Relaxed structures from a DFT study of the 180° domain wall on (010) in polar orthorhombic (Pca21) Zr0.929Ti0.071O2

They can include metastable forms and reference structures, such as a clean host or a free molecule. Learned potentials proposed many of the starting structures, and made any amorphous part.

The alloy with the wall at one place (O112Ti4Zr52), relaxed in r2SCAN+rVV10:
168
Lattice="5.0656 5.2627 0.0004 -5.0656 5.2627 -0.0018 0.0086 -0.0045 35.1819" pbc="T T T"
O -1.187 1.37 0.219
O -3.711 6.528 0.224
O 1.352 6.517 0.215
O -1.182 6.63 0.21
Zr 0.112 2.79 1.159
Zr -2.414 5.092 1.156
Zr 2.654 5.092 1.178
Zr 0.103 8.061 1.16
O -3.091 3.326 2.14
O -0.525 4.59 2.112
O -0.504 9.887 2.089
O 2.047 3.279 2.27
O -0.568 1.959 2.873
O -3.014 5.981 2.903
O 1.959 5.957 2.871
O -0.618 7.249 2.898
Zr 0.141 0.189 3.831
Ti -2.373 7.684 3.797
Zr 0.102 5.429 3.859
Zr 2.645 7.728 3.855
O -1.168 3.861 4.814
O -3.71 4.052 4.822
O 1.356 4.057 4.833
O -1.218 9.07 4.753
O -3.63 6.742 5.138
O -1.128 1.21 5.213
O -1.157 6.493 5.204
O 1.383 6.68 5.216
Zr 0.128 2.8 6.164
Zr -2.429 5.115 6.178
Zr 2.627 5.084 6.159
Zr 0.068 8.056 6.158
O -3.136 3.332 7.167
O 1.928 3.343 7.207
O -0.599 4.571 7.176
O -0.597 9.822 7.151
O -0.58 1.942 7.888
O 1.953 5.948 7.895
O -3.142 5.97 7.876
O -0.595 7.193 7.887
Zr 0.096 0.163 8.864
Zr 0.123 5.422 8.877
Zr -2.422 7.731 8.883
Zr 2.636 7.743 8.859
O -1.148 3.849 9.867
O 1.391 4.046 9.938
O -3.686 4.055 9.859
O -1.153 9.113 9.86
O -1.155 1.225 10.25
O -1.149 6.479 10.246
O 1.382 6.692 10.247
O -3.683 6.682 10.261
Zr 0.098 2.789 11.239
Zr -2.43 5.111 11.233
Zr 0.096 8.057 11.236
Zr 2.654 5.123 11.256
O -3.148 3.354 12.236
O -0.585 4.57 12.216
O -0.554 9.871 12.188
O 1.993 3.299 12.36
O -0.647 1.938 12.916
O 1.878 5.984 12.915
O -0.692 7.236 12.946
O -3.091 6.003 12.957
Zr 0.1 0.188 13.909
Zr 0.054 5.434 13.935
Ti -2.422 7.7 13.867
Zr 2.601 7.735 13.929
O -1.254 9.074 14.822
O -1.209 3.863 14.889
O -3.747 4.055 14.903
O 1.318 4.059 14.897
O 1.393 1.475 15.216
O -1.169 1.221 15.284
O -1.198 6.504 15.282
O 1.343 6.683 15.291
Zr 0.096 2.806 16.234
Zr 2.592 5.082 16.231
Zr 0.03 8.065 16.233
Zr -2.463 5.116 16.252
O -3.15 3.329 17.242
O 1.941 3.314 17.236
O -0.597 4.598 17.215
O -0.6 9.854 17.194
O -0.602 1.971 17.986
O -3.154 5.948 17.982
O 1.935 5.938 17.985
O -0.611 7.228 17.99
Zr 0.033 0.184 18.937
Zr 0.053 5.441 18.946
Zr 2.569 7.731 18.948
Zr -2.489 7.725 18.962
O 1.279 3.888 19.901
O -1.257 4.014 19.9
O 3.815 4.016 19.897
O 1.264 9.168 19.969
O -1.216 6.523 20.343
O 3.844 6.524 20.332
O 1.31 6.638 20.338
O 1.307 1.363 20.352
Zr 0.009 2.8 21.28
Zr -2.514 5.1 21.287
Zr 2.558 5.093 21.278
Zr 0.009 8.061 21.307
O -1.875 3.302 22.243
O -1.895 8.535 22.213
O 0.692 4.569 22.256
O 0.629 9.866 22.417
O 0.618 1.915 23.024
O -1.831 5.935 22.993
O 3.286 5.916 23.013
O 0.704 7.2 23
Ti -0.054 0.226 23.912
Zr 0.024 5.415 23.979
Zr -2.535 7.701 23.953
Zr 2.549 7.733 23.994
O 1.309 3.825 24.94
O -1.236 4.038 24.939
O 3.891 4.093 24.874
O 1.314 9.06 25.043
O -1.246 1.407 25.316
O -3.839 6.392 25.262
O 1.286 6.442 25.332
O -1.266 6.674 25.33
Zr 0.038 2.762 26.304
Zr -2.527 5.092 26.296
Zr 2.617 5.091 26.287
Zr 0.028 8.041 26.313
O -1.831 8.548 27.224
O -1.793 3.314 27.282
O 0.773 4.524 27.299
O -4.38 4.577 27.439
O 0.73 1.869 27.997
O -1.747 5.943 27.974
O 3.383 5.916 28.006
O 0.798 7.166 27.977
Ti 0.036 0.176 28.946
Zr 0.076 5.408 28.972
Zr -2.482 7.693 28.956
Zr 2.62 7.711 28.994
O -1.178 4.02 29.948
O -1.133 9.334 29.876
O 1.361 3.821 29.961
O 1.359 9.086 29.962
O -1.188 1.378 30.34
O -3.782 6.408 30.268
O 1.334 6.459 30.347
O -1.222 6.665 30.343
Zr 0.076 2.769 31.31
Zr -2.481 5.077 31.292
Zr 2.644 5.079 31.292
Zr 0.085 8.059 31.29
O -1.79 3.286 32.274
O -4.328 4.569 32.294
O 0.763 4.555 32.3
O -1.787 8.556 32.25
O 0.768 1.934 33.039
O -1.784 5.913 33.045
O 3.287 5.917 33.048
O 0.744 7.207 33.042
Zr 0.102 0.156 34.02
Zr 0.109 5.415 34.006
Zr -2.42 7.699 33.993
Zr 2.625 7.705 34.004
O -1.14 3.873 34.957
O -3.675 3.998 34.962
O 1.404 3.982 35.021
O -1.144 9.134 34.952

The alloy with the wall at one place (O112Ti4Zr52), relaxed in r2SCAN+rVV10:
168
Lattice="5.0656 5.2627 -0.002 -5.0656 5.2627 0.0006 -0.0086 -0.0045 35.1839" pbc="T T T"
O -1.237 1.374 0.248
O -3.77 6.529 0.23
O 1.289 6.526 0.237
O -1.233 6.634 0.234
Zr 0.058 2.808 1.175
Zr -2.484 5.091 1.171
Zr 2.587 5.11 1.185
Zr 0.072 8.06 1.204
O -3.095 3.276 2.114
O 1.947 3.309 2.137
O -0.621 4.572 2.152
O -0.553 9.872 2.312
O -0.545 1.92 2.919
O -3.211 5.921 2.908
O 1.902 5.941 2.886
O -0.63 7.206 2.896
Ti 0.133 0.233 3.803
Zr 0.049 5.419 3.876
Zr -2.475 7.739 3.888
Zr 2.609 7.705 3.853
O -1.236 3.829 4.836
O 1.31 4.043 4.835
O -3.818 4.098 4.772
O -1.242 9.062 4.942
O 1.321 1.413 5.211
O -1.213 6.446 5.227
O 3.913 6.397 5.157
O 1.339 6.678 5.227
Zr 0.037 2.766 6.201
Zr -2.544 5.096 6.184
Zr 2.602 5.096 6.192
Zr 0.045 8.045 6.21
O -3.163 3.291 7.125
O 1.866 3.318 7.178
O -0.7 4.53 7.194
O -0.615 9.844 7.336
O -0.659 1.873 7.893
O -3.31 5.921 7.902
O 1.818 5.947 7.867
O -0.725 7.172 7.874
Ti 0.038 0.182 8.843
Zr -0.004 5.412 8.869
Zr -2.546 7.716 8.892
Zr 2.553 7.696 8.852
O 1.252 4.024 9.842
O -3.863 4.077 9.779
O -1.291 3.826 9.852
O -1.286 9.089 9.867
O 1.261 1.383 10.236
O 3.854 6.409 10.164
O -1.261 6.466 10.244
O 1.293 6.669 10.24
Zr -0.007 2.774 11.203
Zr -2.57 5.085 11.188
Zr 2.551 5.08 11.19
Zr -0.012 8.062 11.19
O 1.861 8.562 12.146
O 1.857 3.289 12.173
O -0.676 4.572 12.177
O 4.383 4.56 12.211
O -0.695 1.933 12.925
O -3.221 5.921 12.944
O 1.859 5.917 12.94
O -0.676 7.215 12.949
Zr -0.038 0.158 13.928
Zr -0.031 5.42 13.893
Zr -2.563 7.705 13.9
Zr 2.5 7.707 13.892
O 1.201 9.135 14.849
O 1.208 3.871 14.855
O -1.329 3.993 14.85
O 3.725 3.986 14.928
O 1.236 1.361 15.291
O -1.297 6.516 15.307
O 3.765 6.52 15.29
O 1.242 6.628 15.297
Zr -0.048 2.798 16.238
Zr -2.592 5.083 16.234
Zr -0.057 8.043 16.24
Zr 2.459 5.091 16.259
O -1.918 3.321 17.219
O 0.556 4.62 17.171
O 0.581 9.845 17.188
O 3.071 3.272 17.351
O 3.161 5.952 17.948
O 0.671 1.98 17.977
O -1.997 5.974 17.983
O 0.624 7.215 17.953
Zr -0.046 0.159 18.937
Zr -0.087 5.446 18.915
Ti -2.642 7.677 18.876
Zr 2.476 7.722 18.933
O 1.272 3.802 19.835
O -1.302 4.046 19.902
O 3.765 4.053 19.914
O 1.223 9.118 19.892
O -1.381 6.735 20.221
O -1.328 1.412 20.295
O -3.855 6.486 20.285
O 1.183 6.467 20.294
Zr -0.013 2.787 21.238
Zr 2.494 5.078 21.239
Zr -0.074 8.057 21.243
Zr -2.583 5.109 21.259
O -1.875 3.326 22.247
O 0.651 4.554 22.231
O 3.193 3.337 22.287
O 0.654 9.828 22.254
O 0.65 1.924 22.967
O 3.167 5.943 22.973
O -1.869 5.964 22.956
O 0.634 7.199 22.968
Zr -0.041 5.42 23.944
Zr 2.485 7.737 23.936
Zr -0.068 0.154 23.958
Zr -2.588 7.725 23.966
O 1.208 3.844 24.942
O -1.325 4.049 24.939
O 1.203 9.106 24.944
O 3.729 4.04 25.018
O -1.327 1.423 25.328
O -3.862 6.474 25.327
O 1.21 6.481 25.33
O -1.328 6.676 25.344
Zr -0.042 2.788 26.316
Zr -2.581 5.105 26.313
Zr 2.466 5.117 26.336
Zr -0.042 8.046 26.318
O -1.865 3.347 27.314
O 0.609 4.602 27.268
O 0.638 9.828 27.292
O 3.129 3.293 27.442
O 0.746 1.968 28.026
O -1.92 5.997 28.037
O 3.242 5.978 27.993
O 0.702 7.196 27.996
Zr 0 0.165 29.015
Zr -0.043 5.446 28.988
Ti -2.589 7.693 28.95
Zr 2.521 7.729 29.007
O 1.312 3.805 29.908
O -1.262 4.049 29.977
O 3.801 4.054 29.983
O 1.263 9.121 29.963
O -1.338 6.736 30.296
O -1.288 1.41 30.371
O -3.813 6.498 30.362
O 1.225 6.478 30.365
Zr 0.022 2.796 31.313
Zr -2.545 5.11 31.329
Zr 2.528 5.077 31.312
Zr -0.038 8.065 31.314
O -1.878 3.309 32.299
O -4.41 4.594 32.296
O 0.653 4.583 32.273
O -1.867 8.585 32.34
O 0.671 1.961 33.069
O -1.858 5.948 33.052
O 3.189 5.928 33.072
O 0.654 7.227 33.066
Zr 0.009 0.176 34.024
Zr 0.015 5.438 34.018
Zr 2.544 7.722 34.014
Zr -2.513 7.724 34.055
O -1.214 3.892 34.971
O -3.752 4.015 34.98
O 1.323 4.014 34.976
O -1.201 9.162 35.059

The alloy with the wall at one place (O112Ti4Zr52), relaxed in r2SCAN+rVV10:
168
Lattice="5.0656 5.2627 0 -5.0656 5.2627 0 -0.0178 -0.0092 35.1839" pbc="T T T"
O -3.76 6.527 0.233
O 1.3 6.524 0.24
O -1.223 6.632 0.236
O -1.227 1.372 0.251
Zr 0.067 2.805 1.18
Zr -2.475 5.09 1.178
Zr 2.597 5.108 1.188
Zr 0.082 8.059 1.205
O -3.081 3.271 2.115
O 1.961 3.304 2.136
O -0.605 4.572 2.154
O -0.536 9.874 2.306
O -0.534 1.914 2.927
O -3.199 5.915 2.915
O 1.914 5.937 2.896
O -0.62 7.204 2.9
Ti 0.128 0.224 3.813
Zr 0.054 5.422 3.882
Zr -2.473 7.734 3.889
Zr 2.616 7.705 3.861
O -1.224 3.838 4.829
O 1.317 4.032 4.829
O -3.802 4.088 4.768
O -1.224 9.091 4.908
O 1.322 1.399 5.217
O 3.914 6.416 5.174
O -1.208 6.466 5.237
O 1.341 6.668 5.235
Zr 0.048 2.769 6.198
Zr -2.529 5.094 6.186
Zr 2.609 5.094 6.189
Zr 0.057 8.065 6.197
O -3.112 3.27 7.096
O 1.921 3.296 7.145
O -0.636 4.549 7.164
O -0.562 9.869 7.286
O -0.611 1.879 7.93
O -3.254 5.9 7.926
O 1.873 5.929 7.903
O -0.674 7.195 7.895
Ti -0.02 0.183 8.857
Zr 0.002 5.431 8.868
Zr -2.554 7.687 8.875
Zr 2.544 7.709 8.866
O 1.204 9.184 9.745
O 1.241 3.872 9.81
O -1.3 3.991 9.803
O 3.792 4.036 9.782
O 1.228 1.338 10.231
O 3.819 6.479 10.198
O -1.277 6.517 10.251
O 1.275 6.65 10.251
Zr -0.041 2.782 11.174
Zr -2.594 5.082 11.157
Zr 2.513 5.08 11.16
Zr -0.032 8.093 11.154
O -1.947 3.273 12.121
O 3.145 3.297 12.144
O 0.606 4.573 12.146
O 0.611 9.84 12.161
O 0.587 1.942 12.919
O -1.957 5.917 12.918
O 3.127 5.92 12.916
O 0.575 7.215 12.914
Zr -0.082 0.154 13.891
Zr -0.074 5.42 13.861
Zr -2.608 7.713 13.871
Zr 2.455 7.722 13.869
O -1.346 4.026 14.848
O 1.191 3.842 14.857
O 3.709 4.025 14.921
O 1.183 9.108 14.864
O -1.346 1.407 15.254
O -3.879 6.476 15.253
O 1.192 6.481 15.252
O -1.35 6.668 15.269
Zr -0.058 2.785 16.231
Zr -2.598 5.097 16.229
Zr -0.066 8.04 16.237
Zr 2.446 5.105 16.251
O -1.883 3.342 17.232
O 0.588 4.597 17.185
O 0.618 9.823 17.212
O 3.11 3.29 17.362
O 0.722 1.963 17.944
O 3.213 5.971 17.913
O 0.675 7.192 17.913
O -1.945 5.989 17.952
Zr -0.03 0.156 18.932
Zr -0.073 5.44 18.905
Ti -2.622 7.684 18.866
Zr 2.492 7.726 18.925
O 1.289 3.791 19.834
O -1.287 4.053 19.905
O 3.781 4.065 19.919
O 1.237 9.108 19.895
O -1.369 6.744 20.207
O -1.317 1.419 20.283
O -3.843 6.48 20.275
O 1.194 6.462 20.28
Zr 0.001 2.785 21.236
Zr 2.505 5.081 21.238
Zr -0.062 8.055 21.242
Zr -2.57 5.109 21.257
O -1.855 3.328 22.249
O 0.67 4.551 22.23
O -4.392 4.561 22.258
O -1.856 8.602 22.288
O -1.848 5.967 22.949
O 0.67 1.92 22.962
O 3.188 5.945 22.968
O 0.655 7.194 22.961
Zr -0.026 5.418 23.942
Zr 2.499 7.737 23.936
Zr -0.053 0.152 23.956
Zr -2.574 7.725 23.963
O 1.221 3.842 24.942
O -1.312 4.05 24.939
O 1.216 9.103 24.947
O 3.743 4.041 25.018
O -1.313 1.423 25.325
O -3.848 6.471 25.324
O 1.224 6.479 25.328
O -1.314 6.676 25.341
Zr -0.028 2.787 26.317
Zr -2.567 5.104 26.313
Zr 2.48 5.116 26.336
Zr -0.029 8.044 26.319
O -1.851 3.346 27.315
O -4.413 4.564 27.295
O 0.624 4.6 27.269
O 3.143 3.293 27.443
O 0.761 1.966 28.026
O -1.905 5.996 28.036
O 3.256 5.977 27.994
O 0.717 7.193 27.995
Zr 0.012 0.163 29.015
Zr -0.031 5.444 28.989
Ti -2.576 7.693 28.951
Zr 2.533 7.728 29.01
O 1.324 3.803 29.909
O -1.25 4.048 29.978
O 3.813 4.054 29.985
O 1.275 9.119 29.966
O -1.326 6.735 30.296
O -1.276 1.409 30.371
O -3.801 6.496 30.361
O 1.237 6.476 30.366
Zr 0.034 2.794 31.315
Zr -2.534 5.108 31.331
Zr 2.539 5.075 31.315
Zr -0.026 8.063 31.317
O -1.866 3.307 32.301
O -4.398 4.592 32.298
O 0.664 4.582 32.275
O -1.857 8.583 32.34
O 0.682 1.959 33.071
O -1.847 5.947 33.054
O 3.201 5.927 33.075
O 0.665 7.225 33.068
Zr 0.02 0.174 34.027
Zr 0.026 5.435 34.022
Zr 2.555 7.721 34.019
Zr -2.503 7.722 34.057
O -1.213 3.885 34.974
O -3.75 4.008 34.983
O 1.323 4.007 34.979
O -1.2 9.156 35.059

The alloy with the wall at one place (O112Ti4Zr52), relaxed in r2SCAN+rVV10:
168
Lattice="5.0656 5.2627 0 -5.0656 5.2627 0 -0.0178 -0.0092 35.1839" pbc="T T T"
O -1.172 1.375 0.242
O -3.705 6.531 0.224
O 1.354 6.528 0.231
O -1.169 6.635 0.227
Zr 0.124 2.81 1.17
Zr -2.418 5.093 1.166
Zr 2.653 5.111 1.179
Zr 0.139 8.062 1.198
O -3.027 3.278 2.108
O 2.014 3.311 2.132
O -0.553 4.575 2.147
O -0.486 9.874 2.309
O -0.476 1.922 2.913
O -3.141 5.923 2.902
O 1.972 5.943 2.882
O -0.559 7.207 2.89
Ti 0.204 0.233 3.799
Zr 2.682 7.707 3.849
Zr 0.122 5.421 3.871
Zr -2.402 7.742 3.883
O -1.161 3.83 4.833
O 1.385 4.047 4.831
O -3.743 4.102 4.768
O -1.167 9.063 4.939
O -1.078 1.135 5.152
O -1.138 6.447 5.221
O -3.67 6.679 5.206
O 1.414 6.681 5.221
Zr 0.113 2.769 6.196
Zr -2.469 5.099 6.179
Zr 2.678 5.099 6.19
Zr 0.121 8.046 6.207
O -3.09 3.295 7.122
O 1.936 3.325 7.18
O -0.63 4.53 7.195
O -0.543 9.843 7.341
O -0.583 1.876 7.883
O -3.236 5.927 7.895
O 1.896 5.951 7.863
O -0.647 7.171 7.867
Ti 0.127 0.186 8.838
Zr 2.639 7.701 8.849
Zr 0.082 5.409 8.865
Zr -2.46 7.721 8.888
O -3.78 4.088 9.781
O -1.206 3.818 9.862
O 1.337 4.034 9.855
O -1.208 9.075 9.879
O 3.944 6.399 10.153
O -1.173 6.452 10.233
O -3.714 6.662 10.234
O 1.385 6.681 10.234
Zr 0.076 2.773 11.212
Zr -2.487 5.09 11.192
Zr 2.638 5.089 11.194
Zr 0.072 8.056 11.192
O -3.155 3.321 12.175
O 1.898 3.325 12.221
O -0.633 4.551 12.212
O -0.62 9.809 12.226
O -0.637 1.911 12.903
O 1.925 5.941 12.924
O -3.158 5.951 12.921
O -0.612 7.185 12.916
Zr 0.078 0.15 13.915
Zr 0.09 5.408 13.898
Zr -2.442 7.718 13.904
Zr 2.601 7.726 13.899
O -1.174 3.837 14.893
O -3.706 4.032 14.883
O 1.367 4.026 14.949
O -1.177 9.101 14.899
O -1.181 1.225 15.285
O -1.171 6.472 15.278
O -3.704 6.665 15.302
O 1.36 6.668 15.288
Zr 0.082 2.783 16.267
Zr -2.444 5.097 16.26
Zr 2.634 5.096 16.276
Zr 0.078 8.045 16.273
O -3.119 3.327 17.24
O -0.564 4.582 17.218
O -0.533 9.881 17.193
O 2.013 3.27 17.345
O -0.622 1.947 17.979
O -3.078 5.992 18.014
O 1.899 5.955 17.967
O -0.673 7.245 18.002
Zr 0.066 0.166 18.949
Ti -2.503 7.688 18.913
Zr 0.025 5.452 18.952
Zr 2.585 7.71 18.956
O 3.791 3.959 19.83
O 1.312 3.844 19.851
O -1.241 4.005 19.883
O 1.286 9.15 19.884
O 1.341 1.401 20.275
O -1.249 6.539 20.312
O 3.858 6.493 20.328
O 1.309 6.623 20.327
Zr 0.038 2.799 21.236
Zr 2.554 5.047 21.228
Zr -0.008 8.058 21.236
Zr -2.519 5.098 21.255
O -1.872 3.3 22.214
O -4.423 4.604 22.207
O 0.662 4.585 22.207
O -1.859 8.57 22.249
O 0.657 1.946 22.985
O -1.882 5.928 23.002
O 3.165 5.918 22.996
O 0.63 7.225 22.994
Zr -0.004 5.425 23.947
Zr 2.524 7.726 23.937
Zr -0.03 0.16 23.952
Zr -2.546 7.717 23.964
O 1.254 3.851 24.931
O -1.278 4.034 24.928
O 1.248 9.117 24.928
O 3.775 4.029 25.004
O -1.28 1.414 25.327
O -3.816 6.481 25.326
O 1.257 6.488 25.332
O -1.281 6.67 25.351
Zr 0.006 2.789 26.309
Zr -2.533 5.103 26.304
Zr 2.516 5.113 26.329
Zr 0.007 8.049 26.311
O -1.822 3.345 27.303
O -4.383 4.568 27.282
O 0.654 4.603 27.259
O -1.891 8.555 27.433
O 0.79 1.971 28.023
O -1.878 5.993 28.034
O 3.286 5.974 27.991
O 0.746 7.199 27.992
Ti -2.539 7.69 28.942
Zr 0.051 0.166 29.008
Zr 0.008 5.448 28.982
Zr 2.572 7.729 29.003
O 1.366 3.806 29.901
O -1.208 4.048 29.968
O 3.856 4.055 29.977
O 1.317 9.123 29.957
O -1.284 6.736 30.289
O -1.233 1.411 30.364
O -3.759 6.499 30.354
O 1.279 6.479 30.359
Zr 0.078 2.796 31.307
Zr -2.489 5.111 31.323
Zr 2.584 5.078 31.307
Zr 0.018 8.066 31.309
O -1.819 3.311 32.292
O -4.351 4.594 32.29
O 0.71 4.584 32.266
O -1.81 8.587 32.333
O -1.797 5.949 33.045
O 0.732 1.962 33.063
O 3.25 5.929 33.067
O 0.714 7.229 33.059
Zr 0.072 0.178 34.019
Zr 0.078 5.439 34.013
Zr -2.45 7.725 34.049
Zr 2.607 7.723 34.011
O -1.159 3.889 34.965
O -3.696 4.012 34.974
O 1.378 4.011 34.97
O -1.145 9.159 35.052

The alloy with the wall at one place (O112Ti4Zr52), relaxed in r2SCAN+rVV10:
168
Lattice="5.0656 5.2627 0 -5.0656 5.2627 0 -0.0178 -0.0092 35.1839" pbc="T T T"
O -1.175 1.376 0.245
O -3.708 6.531 0.226
O 1.351 6.528 0.234
O -1.171 6.636 0.231
Zr 0.121 2.81 1.17
Zr -2.421 5.093 1.166
Zr 2.65 5.111 1.179
Zr 0.136 8.063 1.199
O -3.029 3.278 2.11
O 2.013 3.311 2.133
O -0.555 4.575 2.148
O -0.487 9.874 2.31
O -0.476 1.923 2.915
O -3.143 5.923 2.904
O 1.971 5.943 2.884
O -0.56 7.207 2.893
Ti 0.204 0.234 3.799
Zr 2.681 7.707 3.85
Zr 0.121 5.421 3.871
Zr -2.403 7.742 3.883
O -1.163 3.83 4.833
O 1.383 4.047 4.832
O -3.745 4.101 4.769
O -1.169 9.062 4.941
O -1.078 1.135 5.154
O -1.139 6.446 5.223
O -3.67 6.679 5.207
O 1.413 6.681 5.222
Zr 0.112 2.769 6.196
Zr -2.47 5.098 6.179
Zr 2.677 5.098 6.189
Zr 0.12 8.046 6.207
O -3.09 3.294 7.122
O 1.935 3.325 7.181
O -0.631 4.529 7.196
O -0.544 9.842 7.342
O -0.582 1.875 7.883
O -3.236 5.925 7.896
O 1.897 5.951 7.864
O -0.647 7.17 7.868
Ti 0.128 0.185 8.837
Zr 2.64 7.7 8.848
Zr 0.083 5.408 8.865
Zr -2.46 7.72 8.888
O -3.78 4.088 9.781
O -1.206 3.816 9.863
O 1.337 4.034 9.857
O -1.209 9.072 9.881
O -1.171 6.45 10.233
O 3.945 6.397 10.153
O -3.712 6.662 10.235
O 1.386 6.681 10.234
Zr 0.077 2.772 11.211
Zr -2.487 5.09 11.192
Zr 2.639 5.088 11.193
Zr 0.072 8.053 11.191
O -3.158 3.322 12.178
O 1.893 3.327 12.227
O -0.636 4.547 12.215
O -0.624 9.805 12.228
O -0.637 1.907 12.899
O 1.925 5.941 12.921
O -3.157 5.95 12.919
O -0.612 7.181 12.914
Zr 0.083 0.146 13.913
Zr 0.097 5.404 13.896
Zr -2.437 7.719 13.903
Zr 2.607 7.727 13.896
O -1.167 3.828 14.898
O -3.702 4.036 14.891
O -1.172 9.094 14.906
O 1.373 4.034 14.964
O -1.175 1.216 15.279
O -1.165 6.462 15.274
O -3.698 6.673 15.297
O 1.365 6.677 15.281
Zr 0.084 2.779 16.269
Zr -2.442 5.099 16.264
Zr 2.636 5.106 16.285
Zr 0.079 8.039 16.272
O -0.595 4.562 17.245
O -0.566 9.861 17.219
O -3.16 3.342 17.269
O 1.98 3.288 17.392
O -0.656 1.928 17.948
O 1.868 5.973 17.946
O -3.099 5.992 17.988
O -0.704 7.224 17.981
Zr 0.092 0.175 18.937
Ti -2.434 7.691 18.904
Zr 0.048 5.422 18.966
Zr 2.594 7.723 18.959
O -1.213 3.852 19.917
O -3.755 4.044 19.932
O 1.316 4.045 19.925
O -1.257 9.062 19.861
O 1.388 1.464 20.245
O -1.173 1.206 20.318
O -1.202 6.494 20.317
O 1.337 6.666 20.321
Zr 0.092 2.794 21.264
Zr -2.466 5.102 21.281
Zr 2.59 5.068 21.262
Zr 0.031 8.052 21.265
O -3.133 3.302 22.247
O -0.593 4.588 22.248
O -0.608 9.83 22.247
O 1.937 3.301 22.265
O -0.591 1.953 23.015
O -3.155 5.935 23.007
O 1.937 5.921 23.019
O -0.607 7.216 23.029
Zr 0.035 0.167 23.984
Zr 0.055 5.429 23.981
Zr -2.488 7.712 23.988
Zr 2.587 7.718 23.962
O 1.29 3.877 24.939
O -1.245 4.003 24.926
O 1.284 9.147 24.928
O 3.807 3.991 24.991
O -1.215 1.255 25.371
O -1.215 6.523 25.388
O -3.75 6.624 25.363
O 1.325 6.635 25.37
Zr 0.032 2.8 26.314
Zr -2.512 5.088 26.31
Zr 2.546 5.097 26.334
Zr 0.03 8.053 26.315
O 0.638 4.627 27.245
O -1.839 3.323 27.289
O -4.404 4.591 27.265
O -1.91 8.539 27.416
O 3.248 5.955 28.029
O 0.712 7.222 28.028
O 0.757 1.987 28.053
O -1.914 5.982 28.065
Ti -2.543 7.682 28.949
Zr 0.048 0.169 29.015
Zr 0.01 5.452 28.992
Zr 2.57 7.724 29.012
O 1.364 3.817 29.902
O -1.209 4.042 29.965
O 3.854 4.044 29.973
O 1.316 9.132 29.956
O -1.281 6.729 30.302
O -1.23 1.405 30.376
O -3.756 6.506 30.363
O 1.282 6.485 30.372
Zr 0.078 2.799 31.309
Zr -2.489 5.111 31.325
Zr 2.585 5.075 31.308
Zr 0.019 8.067 31.31
O -1.824 3.31 32.292
O -4.356 4.597 32.289
O 0.706 4.586 32.268
O -1.812 8.586 32.334
O 0.726 1.965 33.068
O -1.803 5.947 33.051
O 3.244 5.927 33.073
O 0.708 7.232 33.065
Zr 0.069 0.179 34.02
Zr 0.075 5.44 34.015
Zr 2.604 7.723 34.013
Zr -2.453 7.725 34.051
O -1.162 3.889 34.966
O -3.699 4.013 34.975
O 1.375 4.012 34.972
O -1.148 9.159 35.054
